Relaxed surfaces of In2N2Fe3Ni3 (R-3m)

Miller indices refer to the conventional cell with roughly a = 5.5 Å, c = 13.4 Å. A slab's termination, or an adsorbate's site, needn't be the most stable one. Unless it was free, the lattice is the bulk crystal's, which may come from another functional.

A (01-12) slab (6 Fe, 4 In, 4 N and 6 Ni atoms, net moment 5 μB), relaxed in RPBE with the first 10 atoms held:
20
Lattice="5.5623 0 0 -0.0284 5.5672 0 0 0 20.2304" pbc="T T F"
In 2.6 2.726 5.629
In 5.495 5.392 5.63
Fe 5.333 2.539 6.023
Ni 2.711 5.526 6.015
Ni 1.323 1.324 7.882
Fe 4.104 1.324 7.882
N 5.475 2.723 7.878
Ni 1.309 4.107 7.882
Fe 4.09 4.107 7.882
N 2.705 5.492 7.886
In 2.752 2.744 9.849
Ni 5.538 2.744 9.846
In 5.483 5.528 9.844
Fe 2.712 5.523 9.86
Fe 1.351 1.383 11.742
Ni 4.135 1.369 11.732
Fe 1.345 4.161 11.738
Ni 4.134 4.161 11.736
N 5.547 2.765 11.843
N 2.713 5.564 11.833

A (01-12) slab with O added as an adsorbate (6 Fe, 4 In, 4 N, 6 Ni and 1 O atoms, net moment 5.1 μB), relaxed in RPBE with the first 10 atoms held:
21
Lattice="5.5623 0 0 -0.0284 5.5672 0 0 0 20.2304" pbc="T T F"
N 5.539 2.757 5.891
N 2.707 5.555 5.905
Fe 1.346 1.375 5.987
Ni 4.128 1.363 6.006
Fe 1.338 4.153 5.993
Ni 4.125 4.155 6.003
In 2.727 2.738 7.886
Ni 5.508 2.738 7.886
Fe 2.712 5.522 7.886
In 5.494 5.522 7.886
Fe 4.098 1.314 9.724
Ni 1.315 4.129 9.837
N 2.71 5.5 9.842
Ni 1.292 1.322 9.925
Fe 4.085 4.082 9.902
N 5.472 2.729 9.956
Ni 2.985 0.191 11.684
Fe 5.002 2.211 11.791
In 2.479 2.833 12.243
In 0.053 5.276 12.254
O 0.474 3.269 12.984

A (01-12) slab with CO added as an adsorbate (1 C, 6 Fe, 4 In, 4 N, 6 Ni and 1 O atoms, net moment 3.8 μB), relaxed in RPBE with the first 10 atoms held:
22
Lattice="5.5623 0 0 -0.0284 5.5672 0 0 0 20.2304" pbc="T T F"
N 5.539 2.757 5.891
N 2.707 5.555 5.905
Fe 1.346 1.375 5.987
Ni 4.128 1.363 6.006
Fe 1.338 4.153 5.993
Ni 4.125 4.155 6.003
In 2.727 2.738 7.886
Ni 5.508 2.738 7.886
Fe 2.712 5.522 7.886
In 5.494 5.522 7.886
N 2.699 5.489 9.811
Ni 1.299 1.327 9.869
Fe 4.1 1.33 9.862
N 5.456 2.72 9.856
Ni 1.285 4.098 9.866
Fe 4.077 4.105 9.876
Ni 2.661 5.493 11.666
Fe 5.418 2.663 11.809
In 2.642 2.706 11.997
In 5.473 5.467 12.001
C 5.425 2.681 13.611
O 5.432 2.695 14.781
